Relaxed point defects in BaTi2O5 (Pnma)

Each is one defect in a periodic cell, named by the atoms that it adds and removes. Nearby atoms may have rearranged, and its site needn't be the most stable one. Unless it was free, the lattice is the bulk crystal's, which may come from another functional.

One O vacancy (Ba12O59Ti24, charge +2), loosely relaxed in r2SCAN:
95
Lattice="-10.3043 0 0 0 0 -10.9147 0 -11.7555 0" pbc="T T T"
O -7.113 -10.776 -10.156
O -0.998 -8.868 -10.142
O -6.958 -6.865 -10.125
O -1.048 -4.898 -10.106
O -6.958 -2.931 -10.124
O -0.998 -0.927 -10.142
O -3.053 -10.775 -10.028
O -3.101 -6.871 -10.008
O -3.1 -2.924 -10.008
Ti -6.675 -4.898 -9.887
Ti -6.724 -8.787 -9.849
Ti -2.722 -8.803 -9.79
Ti -2.77 -4.897 -9.784
Ti -6.725 -1.009 -9.849
Ti -2.723 -0.992 -9.79
O -5.079 -8.878 -9.281
O -5.033 -4.898 -9.287
O -5.08 -0.918 -9.281
Ba -9.828 -6.85 -8.971
Ba -9.828 -2.944 -8.971
Ba -9.856 -10.776 -8.783
O -7.936 -8.828 -8.454
O -7.897 -4.898 -8.494
O -7.937 -0.968 -8.454
O -2.704 -8.821 -7.877
O -2.73 -4.897 -7.863
O -2.703 -0.973 -7.877
Ba -4.632 -10.778 -7.351
Ba -4.657 -6.85 -7.384
Ba -4.658 -2.943 -7.384
O -10.189 -4.898 -7.051
O -10.195 -8.797 -6.988
O -10.195 -0.998 -6.988
Ti -7.921 -4.898 -6.565
Ti -7.93 -8.812 -6.526
Ti -1.525 -4.897 -6.452
Ti -7.931 -0.984 -6.525
Ti -1.541 -8.789 -6.418
Ti -1.541 -1.005 -6.418
O -8.307 -10.775 -6.308
O -6.195 -8.826 -6.253
O -8.264 -6.862 -6.32
O -6.198 -4.898 -6.26
O -8.265 -2.934 -6.32
O -6.196 -0.97 -6.252
O -1.826 -10.775 -6.192
O -1.826 -6.853 -6.204
O -1.825 -2.941 -6.204
O -8.541 -4.898 -4.668
O -4.143 -10.775 -4.559
O -8.516 -8.831 -4.625
O -4.153 -6.841 -4.633
O -4.153 -2.954 -4.633
O -8.515 -0.965 -4.625
O -2.083 -8.81 -4.514
O -2.074 -4.897 -4.534
O -2.083 -0.984 -4.514
Ti -8.849 -10.774 -4.409
Ti -8.823 -6.839 -4.431
Ti -8.823 -2.954 -4.43
Ti -2.406 -10.775 -4.322
Ti -2.426 -6.832 -4.318
Ti -2.426 -2.963 -4.318
O -0.187 -10.775 -3.826
O -0.165 -6.851 -3.827
O -0.166 -2.943 -3.828
Ba -5.674 -8.759 -3.599
Ba -5.673 -1.038 -3.6
Ba -5.688 -4.897 -3.518
O -7.602 -6.852 -3.033
O -7.602 -2.944 -3.033
O -7.815 -10.776 -2.824
O -2.448 -6.87 -2.38
O -2.449 -2.925 -2.38
O -2.362 -10.776 -2.332
Ba -0.521 -8.765 -1.971
Ba -0.52 -1.036 -1.971
Ba -0.514 -4.893 -1.894
O -5.28 -10.776 -1.665
O -5.324 -6.884 -1.6
O -5.324 -2.911 -1.6
Ti -7.028 -10.775 -1.15
Ti -7.557 -6.85 -1.115
Ti -7.557 -2.946 -1.115
Ti -3.558 -10.775 -0.968
Ti -3.683 -6.851 -0.99
Ti -3.683 -2.943 -0.99
O -7.235 -8.857 -0.872
O -7.232 -4.898 -0.88
O -7.236 -0.939 -0.872
O -3.397 -8.835 -0.753
O -9.283 -6.883 -0.8
O -3.423 -4.897 -0.752
O -9.282 -2.912 -0.799
O -3.397 -0.959 -0.753

One Ba vacancy (Ba11O60Ti24, charge -2), loosely relaxed in r2SCAN:
95
Lattice="-10.3043 0 0 0 0 -10.9147 0 -11.7555 0" pbc="T T T"
O -6.843 -10.775 -10.185
O -1.081 -8.682 -10.2
O -6.924 -6.857 -10.158
O -6.926 -2.939 -10.158
O -1.079 -1.113 -10.198
O -1.05 -4.899 -10.09
O -3.096 -10.775 -10.036
O -3.176 -6.842 -10.015
O -3.174 -2.953 -10.015
Ti -6.662 -8.851 -9.893
Ti -6.675 -4.898 -9.904
Ti -6.663 -0.945 -9.895
Ti -2.752 -8.821 -9.797
Ti -2.781 -4.899 -9.797
Ti -2.75 -0.977 -9.797
O -5.025 -8.823 -9.261
O -5.045 -4.897 -9.267
O -5.026 -0.974 -9.262
Ba -9.787 -6.954 -8.995
Ba -9.789 -2.844 -8.993
O -7.82 -8.778 -8.48
O -7.9 -4.898 -8.514
O -7.82 -1.017 -8.481
O -2.698 -8.798 -7.873
O -2.747 -4.897 -7.86
O -2.699 -0.997 -7.873
Ba -4.618 -10.778 -7.373
Ba -4.659 -6.872 -7.385
Ba -4.658 -2.921 -7.384
O -10.176 -4.899 -7.093
O -10.115 -8.746 -6.971
O -10.115 -1.048 -6.972
Ti -7.929 -8.858 -6.593
Ti -7.923 -4.898 -6.578
Ti -7.931 -0.938 -6.594
Ti -1.464 -8.841 -6.476
Ti -1.508 -4.898 -6.476
Ti -1.464 -0.955 -6.476
O -8.223 -10.776 -6.292
O -6.186 -8.837 -6.251
O -8.23 -6.854 -6.341
O -6.183 -4.897 -6.28
O -8.233 -2.943 -6.341
O -6.188 -0.961 -6.25
O -1.782 -10.775 -6.213
O -1.789 -6.853 -6.224
O -1.787 -2.942 -6.223
O -8.518 -8.813 -4.656
O -8.534 -4.899 -4.692
O -8.521 -0.983 -4.656
O -4.108 -10.776 -4.635
O -2.042 -8.816 -4.564
O -4.12 -6.854 -4.648
O -2.048 -4.898 -4.555
O -4.118 -2.941 -4.649
O -2.041 -0.979 -4.563
Ti -8.802 -6.87 -4.455
Ti -8.802 -2.924 -4.455
Ti -8.795 -10.775 -4.429
Ti -2.372 -10.776 -4.33
Ti -2.384 -6.862 -4.346
Ti -2.382 -2.932 -4.345
O -0.148 -10.774 -3.837
O -0.142 -6.851 -3.833
O -0.142 -2.946 -3.833
Ba -5.666 -8.806 -3.549
Ba -5.671 -4.897 -3.549
Ba -5.666 -0.991 -3.549
O -7.521 -10.776 -3.085
O -7.576 -6.843 -3.058
O -7.576 -2.954 -3.058
O -2.417 -10.774 -2.396
O -2.43 -6.866 -2.406
O -2.43 -2.931 -2.406
Ba -0.486 -8.82 -1.9
Ba -0.525 -4.898 -1.913
Ba -0.488 -0.975 -1.9
O -5.284 -10.777 -1.672
O -5.296 -6.839 -1.646
O -5.296 -2.955 -1.645
Ti -7.538 -10.776 -1.133
Ti -7.532 -6.859 -1.118
Ti -7.533 -2.936 -1.119
O -9.253 -10.776 -0.967
Ti -3.659 -10.775 -1.015
Ti -3.661 -6.864 -1.011
Ti -3.66 -2.932 -1.011
O -7.203 -8.808 -0.91
O -7.19 -4.898 -0.906
O -7.204 -0.988 -0.91
O -3.44 -8.815 -0.772
O -9.267 -6.835 -0.824
O -3.379 -4.898 -0.781
O -9.267 -2.961 -0.824
O -3.435 -0.98 -0.772

One Ti vacancy (Ba12O60Ti23, charge -4), relaxed in r2SCAN:
95
Lattice="-10.3043 0 0 0 0 -10.9147 0 -11.7555 0" pbc="T T T"
O -6.847 -6.837 -10.173
O -6.847 -2.959 -10.173
O -6.93 -10.776 -10.056
O -1.032 -8.795 -10.1
O -1.036 -4.898 -10.101
O -1.032 -1.001 -10.1
O -3.063 -10.775 -9.958
O -3.104 -6.847 -10.009
O -3.104 -2.948 -10.009
Ti -6.659 -8.846 -9.878
Ti -6.628 -4.898 -9.926
Ti -6.659 -0.95 -9.878
Ti -2.756 -8.817 -9.775
Ti -2.772 -4.898 -9.8
Ti -2.756 -0.978 -9.775
O -4.986 -4.897 -9.285
O -5.009 -8.828 -9.24
O -5.009 -0.968 -9.241
Ba -9.716 -10.776 -9.014
Ba -9.784 -6.859 -8.961
Ba -9.784 -2.937 -8.96
O -7.878 -4.898 -8.558
O -7.893 -8.703 -8.547
O -7.893 -1.093 -8.546
O -2.727 -8.777 -7.851
O -2.735 -4.897 -7.864
O -2.727 -1.017 -7.851
Ba -4.672 -6.869 -7.382
Ba -4.672 -2.925 -7.382
Ba -4.681 -10.777 -7.245
O -10.167 -8.836 -7.078
O -10.198 -4.898 -7.099
O -10.166 -0.96 -7.077
O -8.064 -10.775 -6.715
Ti -7.892 -4.898 -6.599
Ti -7.938 -8.917 -6.507
Ti -1.502 -8.841 -6.461
Ti -1.519 -4.897 -6.462
Ti -1.502 -0.953 -6.46
Ti -7.939 -0.876 -6.508
O -8.296 -6.803 -6.433
O -8.297 -2.995 -6.433
O -1.836 -10.775 -6.268
O -6.171 -8.768 -6.277
O -6.143 -4.898 -6.312
O -6.172 -1.027 -6.277
O -1.781 -6.848 -6.235
O -1.78 -2.947 -6.235
O -8.439 -8.674 -4.721
O -8.418 -4.899 -4.71
O -8.437 -1.123 -4.722
O -4.152 -10.775 -4.579
O -2.089 -8.77 -4.596
O -4.13 -6.829 -4.637
O -2.063 -4.898 -4.553
O -4.13 -2.967 -4.636
O -2.091 -1.025 -4.596
Ti -8.777 -6.857 -4.503
Ti -8.777 -2.94 -4.503
Ti -2.256 -10.775 -4.273
Ti -2.396 -6.865 -4.342
Ti -2.396 -2.93 -4.343
O -0.131 -6.813 -3.875
O -0.132 -2.982 -3.876
O -0.522 -10.777 -3.771
Ba -5.769 -8.89 -3.584
Ba -5.769 -0.905 -3.585
Ba -5.696 -4.898 -3.547
O -7.592 -6.811 -3.024
O -7.592 -2.986 -3.024
O -7.54 -10.775 -2.926
O -2.398 -6.892 -2.396
O -2.397 -2.903 -2.396
O -2.534 -10.774 -2.305
Ba -0.347 -8.884 -2.062
Ba -0.347 -0.911 -2.061
Ba -0.493 -4.898 -1.942
O -5.261 -6.861 -1.668
O -5.261 -2.933 -1.667
O -5.342 -10.776 -1.507
Ti -7.553 -10.776 -1.19
Ti -7.531 -6.864 -1.118
Ti -7.531 -2.933 -1.118
Ti -3.639 -6.882 -1.018
Ti -3.639 -2.913 -1.019
Ti -3.694 -10.775 -0.943
O -7.228 -8.793 -0.864
O -7.156 -4.898 -0.91
O -7.23 -1.003 -0.864
O -9.316 -10.775 -0.753
O -9.264 -6.817 -0.782
O -3.365 -4.897 -0.778
O -9.264 -2.979 -0.782
O -3.436 -8.804 -0.707
O -3.434 -0.99 -0.708

One Ti vacancy (Ba12O60Ti23, charge -3, atomic moments summing to 0.8 μB), loosely relaxed in r2SCAN:
95
Lattice="-10.3043 0 0 0 0 -10.9147 0 -11.7555 0" pbc="T T T"
O -6.842 -6.835 -10.173
O -6.842 -2.961 -10.173
O -6.901 -10.776 -10.069
O -1.026 -8.795 -10.076
O -1.045 -4.898 -10.11
O -1.026 -1.001 -10.077
O -3.085 -10.775 -10.01
O -3.103 -6.857 -10.019
O -3.103 -2.939 -10.02
Ti -6.655 -8.833 -9.889
Ti -6.618 -4.898 -9.916
Ti -6.655 -0.962 -9.889
Ti -2.757 -8.815 -9.784
Ti -2.777 -4.898 -9.801
Ti -2.757 -0.98 -9.784
O -4.995 -8.812 -9.272
O -4.978 -4.898 -9.274
O -4.995 -0.984 -9.272
Ba -9.715 -10.776 -8.995
Ba -9.771 -6.848 -8.955
Ba -9.771 -2.948 -8.955
O -7.88 -8.708 -8.548
O -7.863 -4.898 -8.545
O -7.88 -1.088 -8.548
O -2.729 -8.833 -7.851
O -2.732 -4.897 -7.866
O -2.729 -0.962 -7.851
Ba -4.754 -10.777 -7.355
Ba -4.67 -6.869 -7.376
Ba -4.67 -2.925 -7.376
O -10.164 -8.825 -7.073
O -10.198 -4.898 -7.092
O -10.164 -0.97 -7.072
O -8.066 -10.776 -6.714
Ti -7.888 -4.898 -6.586
Ti -7.938 -8.915 -6.511
Ti -1.503 -8.817 -6.467
Ti -1.521 -4.897 -6.466
Ti -1.503 -0.978 -6.466
Ti -7.938 -0.88 -6.511
O -8.293 -6.805 -6.426
O -8.293 -2.991 -6.425
O -6.171 -8.779 -6.273
O -6.14 -4.898 -6.29
O -6.171 -1.017 -6.272
O -1.762 -10.775 -6.2
O -1.792 -6.855 -6.238
O -1.791 -2.94 -6.238
O -8.447 -8.682 -4.722
O -8.445 -4.898 -4.705
O -8.445 -1.115 -4.721
O -4.182 -10.775 -4.608
O -2.116 -8.796 -4.598
O -4.137 -6.84 -4.631
O -2.073 -4.898 -4.563
O -4.138 -2.954 -4.63
O -2.116 -0.999 -4.598
Ti -8.796 -6.861 -4.505
Ti -8.796 -2.936 -4.504
Ti -2.415 -10.775 -4.346
Ti -2.407 -6.865 -4.339
Ti -2.407 -2.93 -4.339
O -0.152 -6.836 -3.879
O -0.152 -2.96 -3.879
O -0.491 -10.775 -3.645
Ba -5.837 -8.87 -3.572
Ba -5.837 -0.925 -3.571
Ba -5.69 -4.898 -3.541
O -7.609 -6.81 -3.023
O -7.609 -2.987 -3.023
O -7.536 -10.775 -2.904
O -2.383 -10.776 -2.399
O -2.402 -6.862 -2.401
O -2.401 -2.932 -2.4
Ba -0.483 -4.898 -1.953
Ba -0.366 -8.804 -1.939
Ba -0.365 -0.991 -1.94
O -5.266 -6.888 -1.666
O -5.266 -2.907 -1.666
O -5.257 -10.775 -1.546
Ti -7.572 -10.776 -1.165
Ti -7.524 -6.85 -1.115
Ti -7.524 -2.947 -1.115
Ti -3.615 -10.775 -1.002
Ti -3.642 -6.877 -1.024
Ti -3.642 -2.918 -1.024
O -7.236 -8.792 -0.868
O -7.135 -4.898 -0.911
O -7.237 -1.003 -0.868
O -3.355 -8.814 -0.755
O -9.256 -6.796 -0.767
O -3.393 -4.897 -0.775
O -9.256 -2.999 -0.767
O -3.356 -0.98 -0.755
O -9.327 -10.775 -0.744

One interstitial O atom (Ba12O61Ti24, charge -2), loosely relaxed in r2SCAN:
97
Lattice="-10.3043 0 0 0 0 -10.9147 0 -11.7555 0" pbc="T T T"
O -6.845 -10.767 -10.152
O -6.959 -6.85 -10.161
O -6.883 -2.945 -10.17
O -0.984 -0.816 -10.219
O -3.128 -10.735 -10.053
O -1.025 -8.808 -10.109
O -1.039 -4.894 -10.13
O -3.246 -3.007 -10.088
O -3.111 -6.856 -10.023
Ti -6.641 -8.794 -9.923
Ti -6.653 -4.897 -9.903
Ti -6.613 -0.996 -9.91
Ti -2.766 -8.874 -9.798
Ti -2.771 -4.898 -9.807
Ti -2.631 -1.081 -9.566
O -5.011 -8.741 -9.298
O -5.036 -4.935 -9.249
O -4.997 -1.029 -9.246
Ba -9.782 -2.909 -9.052
Ba -9.801 -10.753 -8.988
Ba -9.8 -6.835 -9.03
O -7.839 -8.819 -8.51
O -7.878 -4.891 -8.517
O -7.834 -0.956 -8.524
O -1.855 -2.274 -8.277
O -2.72 -4.957 -7.853
O -2.709 -8.857 -7.846
O -2.791 -0.244 -7.806
Ba -4.893 -10.717 -7.42
Ba -4.596 -6.86 -7.353
Ba -4.569 -2.947 -7.367
O -10.128 -8.743 -7.128
O -10.156 -4.934 -7.093
O -10.101 -0.937 -7.107
Ti -1.527 -1.137 -6.726
Ti -7.958 -8.782 -6.57
Ti -7.931 -4.878 -6.584
Ti -7.961 -0.984 -6.588
Ti -1.466 -8.862 -6.46
Ti -1.489 -4.933 -6.456
O -8.3 -2.939 -6.358
O -8.205 -10.76 -6.349
O -8.272 -6.831 -6.349
O -6.194 -4.872 -6.285
O -6.22 -1.04 -6.272
O -6.232 -8.716 -6.209
O -1.778 -6.87 -6.198
O -1.491 -10.717 -6.124
O -1.688 -3.041 -6.076
O -4.078 -10.772 -4.754
O -8.602 -8.811 -4.699
O -8.527 -4.888 -4.681
O -8.538 -0.974 -4.688
O -2.092 -1.015 -4.686
O -4.131 -6.865 -4.637
O -4.13 -2.965 -4.643
O -2.038 -8.816 -4.531
O -2.053 -4.936 -4.511
Ti -8.801 -10.776 -4.437
Ti -2.336 -10.835 -4.411
Ti -8.802 -6.848 -4.442
Ti -8.809 -2.931 -4.439
Ti -2.389 -6.876 -4.333
Ti -2.387 -2.928 -4.314
O -0.124 -6.845 -3.804
O -0.116 -2.938 -3.772
O -0.098 -10.802 -3.736
Ba -5.627 -0.973 -3.587
Ba -5.57 -8.837 -3.516
Ba -5.637 -4.905 -3.538
O -7.545 -10.759 -3.073
O -7.546 -6.877 -3.078
O -7.553 -2.926 -3.076
O -2.438 -10.834 -2.441
O -2.418 -6.879 -2.398
O -2.396 -2.921 -2.388
Ba -0.553 -8.84 -1.921
Ba -0.544 -4.901 -1.921
Ba -0.495 -0.972 -1.888
O -5.311 -2.923 -1.665
O -5.274 -10.814 -1.637
O -5.293 -6.866 -1.619
Ti -7.483 -10.775 -1.127
Ti -7.526 -6.856 -1.144
Ti -7.502 -2.938 -1.143
Ti -3.62 -10.853 -1.003
Ti -3.644 -6.872 -0.998
Ti -3.666 -2.895 -1.018
O -7.159 -8.81 -0.915
O -9.26 -6.868 -0.855
O -7.179 -4.903 -0.919
O -7.191 -0.978 -0.903
O -9.208 -10.74 -0.813
O -3.363 -8.823 -0.792
O -3.379 -4.919 -0.798
O -9.236 -2.957 -0.846
O -3.367 -1.005 -0.715

One interstitial O atom (Ba12O61Ti24, charge -1, atomic moments summing to 0.9 μB), loosely relaxed in r2SCAN:
97
Lattice="-10.3043 0 0 0 0 -10.9147 0 -11.7555 0" pbc="T T T"
O -6.832 -10.782 -10.161
O -6.959 -6.866 -10.16
O -6.816 -2.95 -10.167
O -1.023 -0.98 -10.185
O -3.147 -10.75 -10.1
O -1.042 -8.828 -10.114
O -1.046 -4.9 -10.118
O -3.156 -2.978 -10.101
O -3.097 -6.865 -10.022
Ti -6.643 -8.812 -9.92
Ti -6.642 -4.918 -9.918
Ti -6.6 -0.99 -9.904
Ti -2.778 -8.849 -9.805
Ti -2.782 -4.883 -9.809
Ti -2.725 -0.99 -9.699
O -5.01 -8.764 -9.282
O -5.009 -4.969 -9.28
O -4.971 -0.985 -9.22
Ba -9.782 -6.858 -9.056
Ba -9.848 -10.785 -8.992
Ba -9.866 -2.948 -8.985
O -7.858 -8.854 -8.524
O -7.861 -4.872 -8.527
O -7.838 -0.994 -8.533
O -2.413 -1.986 -7.98
O -2.466 -0.027 -7.964
O -2.701 -8.885 -7.848
O -2.697 -4.847 -7.848
Ba -4.823 -10.739 -7.392
Ba -4.803 -2.992 -7.398
Ba -4.567 -6.858 -7.345
O -10.137 -8.757 -7.137
O -10.138 -4.982 -7.136
O -10.103 -0.981 -7.117
Ti -7.957 -8.812 -6.582
Ti -7.959 -4.919 -6.586
Ti -7.961 -0.992 -6.583
Ti -1.478 -0.994 -6.577
Ti -1.461 -8.836 -6.463
Ti -1.461 -4.906 -6.461
O -8.246 -10.777 -6.362
O -8.291 -6.866 -6.357
O -8.263 -2.958 -6.362
O -6.223 -8.754 -6.253
O -6.226 -4.965 -6.258
O -6.222 -0.996 -6.254
O -1.786 -6.87 -6.221
O -1.459 -10.728 -6.072
O -1.445 -3.01 -6.064
O -4.062 -10.768 -4.737
O -8.575 -8.83 -4.697
O -8.574 -4.904 -4.695
O -4.058 -2.968 -4.738
O -8.568 -0.991 -4.703
O -4.117 -6.867 -4.637
O -2.058 -0.992 -4.648
O -2.035 -8.812 -4.534
O -2.031 -4.928 -4.533
Ti -8.807 -10.788 -4.433
Ti -2.331 -10.793 -4.353
Ti -8.809 -6.867 -4.448
Ti -8.81 -2.949 -4.431
Ti -2.329 -2.946 -4.35
Ti -2.378 -6.87 -4.335
O -0.135 -6.869 -3.814
O -0.094 -10.792 -3.711
O -0.094 -2.941 -3.703
Ba -5.62 -8.825 -3.552
Ba -5.619 -4.909 -3.556
Ba -5.605 -0.985 -3.591
O -7.556 -10.796 -3.071
O -7.552 -6.867 -3.084
O -7.559 -2.938 -3.068
O -2.422 -10.816 -2.421
O -2.42 -6.867 -2.4
O -2.419 -2.918 -2.42
Ba -0.53 -8.831 -1.91
Ba -0.529 -4.908 -1.906
Ba -0.481 -0.981 -1.887
O -5.298 -10.791 -1.676
O -5.297 -2.94 -1.687
O -5.295 -6.866 -1.631
Ti -7.491 -10.79 -1.125
Ti -7.52 -6.867 -1.15
Ti -7.493 -2.945 -1.126
Ti -3.655 -10.812 -1.036
Ti -3.648 -6.867 -1.009
Ti -3.657 -2.915 -1.039
O -7.173 -8.823 -0.916
O -9.256 -6.869 -0.86
O -7.175 -4.911 -0.915
O -7.171 -0.99 -0.895
O -9.217 -10.771 -0.79
O -3.383 -8.818 -0.795
O -3.384 -4.912 -0.794
O -9.217 -2.958 -0.784
O -3.408 -0.988 -0.747

One interstitial Ba atom (Ba13O60Ti24, charge +2), loosely relaxed in r2SCAN:
97
Lattice="-10.3043 0 0 0 0 -10.9147 0 -11.7555 0" pbc="T T T"
Ba -9.196 -0.99 -10.502
O -6.832 -10.83 -10.226
O -6.837 -2.883 -10.231
O -1.073 -8.783 -10.121
O -6.979 -6.856 -10.105
O -1.073 -4.93 -10.122
O -3.144 -10.763 -10.018
O -3.175 -6.857 -9.984
O -3.144 -2.952 -10.019
O -1.184 -0.98 -10.019
Ti -6.688 -8.844 -9.888
Ti -6.69 -4.87 -9.888
Ti -6.434 -0.979 -9.938
Ti -2.806 -8.798 -9.793
Ti -2.805 -4.915 -9.793
Ti -2.921 -0.979 -9.788
O -5.055 -8.814 -9.264
O -5.057 -4.898 -9.264
O -4.886 -0.981 -9.165
Ba -9.745 -6.857 -9.058
Ba -10.222 -10.504 -8.505
O -7.958 -8.92 -8.523
O -7.961 -4.793 -8.523
Ba -10.233 -3.214 -8.492
O -7.655 -0.979 -8.485
O -2.677 -8.861 -7.862
O -2.675 -4.855 -7.862
O -2.707 -0.98 -7.805
Ba -4.64 -6.857 -7.38
Ba -4.649 -10.761 -7.338
Ba -4.648 -2.954 -7.337
O -10.189 -0.979 -7.115
O -10.209 -8.58 -6.903
O -10.21 -5.14 -6.897
Ti -7.869 -8.788 -6.584
Ti -7.869 -4.927 -6.585
Ti -7.891 -0.98 -6.585
O -8.299 -10.768 -6.388
Ti -1.568 -8.72 -6.371
O -8.128 -6.858 -6.385
Ti -1.569 -5 -6.369
O -8.301 -2.948 -6.388
Ti -1.519 -0.979 -6.418
O -6.145 -8.83 -6.311
O -6.145 -4.886 -6.311
O -1.709 -10.743 -6.206
O -1.996 -6.859 -6.181
O -1.708 -2.974 -6.205
O -6.189 -0.98 -6.191
O -4.099 -10.733 -4.679
O -8.458 -8.805 -4.709
O -8.457 -4.912 -4.709
O -4.098 -2.982 -4.678
O -8.602 -0.98 -4.706
O -4.162 -6.86 -4.582
Ti -8.769 -10.76 -4.491
O -2.092 -8.796 -4.484
Ti -8.798 -6.858 -4.47
O -2.095 -4.923 -4.483
Ti -8.768 -2.956 -4.491
O -2.078 -0.98 -4.538
Ti -2.389 -10.729 -4.335
Ti -2.388 -2.988 -4.336
Ti -2.453 -6.861 -4.226
O -0.119 -10.701 -3.887
O -0.142 -6.858 -3.876
O -0.118 -3.015 -3.887
Ba -5.664 -8.781 -3.596
Ba -5.661 -4.935 -3.597
Ba -5.528 -0.979 -3.562
O -7.451 -10.785 -3.174
O -7.444 -2.931 -3.181
O -7.612 -6.859 -3.048
O -2.412 -10.792 -2.403
O -2.411 -2.923 -2.403
O -2.416 -6.859 -2.338
Ba -0.576 -0.98 -2.314
Ba -0.46 -8.808 -1.906
Ba -0.461 -4.909 -1.909
O -5.259 -10.699 -1.698
O -5.258 -3.014 -1.7
O -5.314 -6.858 -1.617
Ti -7.339 -10.724 -1.271
Ti -7.335 -2.995 -1.276
Ti -7.51 -6.859 -1.121
O -9.123 -2.934 -1.057
O -9.126 -10.786 -1.041
Ti -3.641 -10.743 -1.019
Ti -3.689 -6.857 -0.981
Ti -3.64 -2.971 -1.02
O -6.986 -0.979 -1.001
O -7.15 -8.812 -0.902
O -7.148 -4.904 -0.904
O -3.397 -8.81 -0.761
O -9.245 -6.857 -0.821
O -3.397 -4.905 -0.762
O -3.507 -0.979 -0.753

One interstitial Ti atom (Ba12O60Ti25, charge +4), loosely relaxed in r2SCAN:
97
Lattice="-10.3043 0 0 0 0 -10.9147 0 -11.7555 0" pbc="T T T"
Ti -9.212 -0.988 -10.755
O -0.784 -0.989 -10.296
O -1.04 -8.716 -10.202
O -1.04 -5.014 -10.206
O -2.93 -10.794 -10.078
O -6.912 -6.87 -10.087
O -2.93 -2.938 -10.082
O -6.701 -10.808 -10.019
O -3.147 -6.865 -10.032
O -6.71 -2.931 -10.022
Ti -2.707 -0.988 -9.893
Ti -6.62 -8.829 -9.794
Ti -2.751 -8.767 -9.812
Ti -2.75 -4.961 -9.812
Ti -6.62 -4.912 -9.795
Ti -6.499 -0.99 -9.563
O -4.72 -0.994 -9.488
O -4.966 -8.793 -9.2
O -4.966 -4.939 -9.201
O -8.545 -0.988 -9.071
Ba -9.737 -6.865 -9.013
Ba -10.193 -10.564 -8.687
Ba -10.185 -3.176 -8.689
O -7.918 -8.875 -8.481
O -7.916 -4.866 -8.479
O -2.487 -0.989 -7.974
O -2.58 -8.863 -7.901
O -2.581 -4.871 -7.902
O -6.523 -0.991 -7.567
Ba -4.557 -10.767 -7.452
Ba -4.557 -2.971 -7.448
Ba -4.6 -6.865 -7.293
O -10.144 -8.669 -6.884
O -10.145 -5.065 -6.884
O -10.119 -0.993 -6.949
Ti -8.178 -0.992 -6.712
Ti -7.856 -8.824 -6.56
Ti -7.856 -4.92 -6.559
O -8.291 -10.806 -6.39
Ti -1.507 -8.744 -6.384
Ti -1.508 -4.989 -6.385
O -8.288 -2.936 -6.389
Ti -1.514 -0.992 -6.399
O -6.132 -8.896 -6.283
O -8.107 -6.871 -6.298
O -6.133 -4.847 -6.28
O -1.767 -10.785 -6.22
O -1.928 -6.866 -6.169
O -1.771 -2.95 -6.219
O -8.162 -0.993 -4.805
O -4.214 -10.809 -4.735
O -4.216 -2.925 -4.734
O -8.413 -8.865 -4.636
O -8.418 -4.879 -4.635
O -2.171 -0.989 -4.565
O -2.111 -8.826 -4.513
O -4.163 -6.867 -4.529
O -2.111 -4.907 -4.512
Ti -8.709 -10.781 -4.434
Ti -2.503 -10.738 -4.392
Ti -8.764 -6.87 -4.428
Ti -8.71 -2.961 -4.435
Ti -2.506 -2.994 -4.393
Ti -2.445 -6.868 -4.23
O -0.06 -10.853 -3.908
O -0.118 -6.87 -3.86
O -0.061 -2.883 -3.91
Ba -5.688 -8.823 -3.539
Ba -5.687 -4.911 -3.539
Ba -5.636 -0.99 -3.508
O -7.595 -6.87 -2.997
O -7.607 -10.85 -2.904
O -7.609 -2.891 -2.905
O -2.511 -10.722 -2.465
O -2.512 -3.012 -2.465
O -2.391 -6.865 -2.325
Ba -0.785 -0.99 -2.245
Ba -0.402 -8.851 -1.933
Ba -0.401 -4.883 -1.937
O -5.342 -10.881 -1.56
O -5.349 -6.869 -1.604
O -5.345 -2.85 -1.559
Ti -7.503 -6.868 -1.063
Ti -7.299 -10.766 -1.025
Ti -3.642 -10.753 -1.003
Ti -3.701 -6.867 -1.004
Ti -7.301 -2.97 -1.024
Ti -3.644 -2.98 -1.005
O -7.23 -8.882 -0.79
O -3.489 -8.841 -0.755
O -9.23 -6.866 -0.799
O -7.23 -4.858 -0.792
O -3.494 -4.891 -0.756
O -3.246 -0.988 -0.844
O -9.195 -11.044 -0.615
O -9.196 -2.687 -0.617
O -7.276 -0.99 -0.594
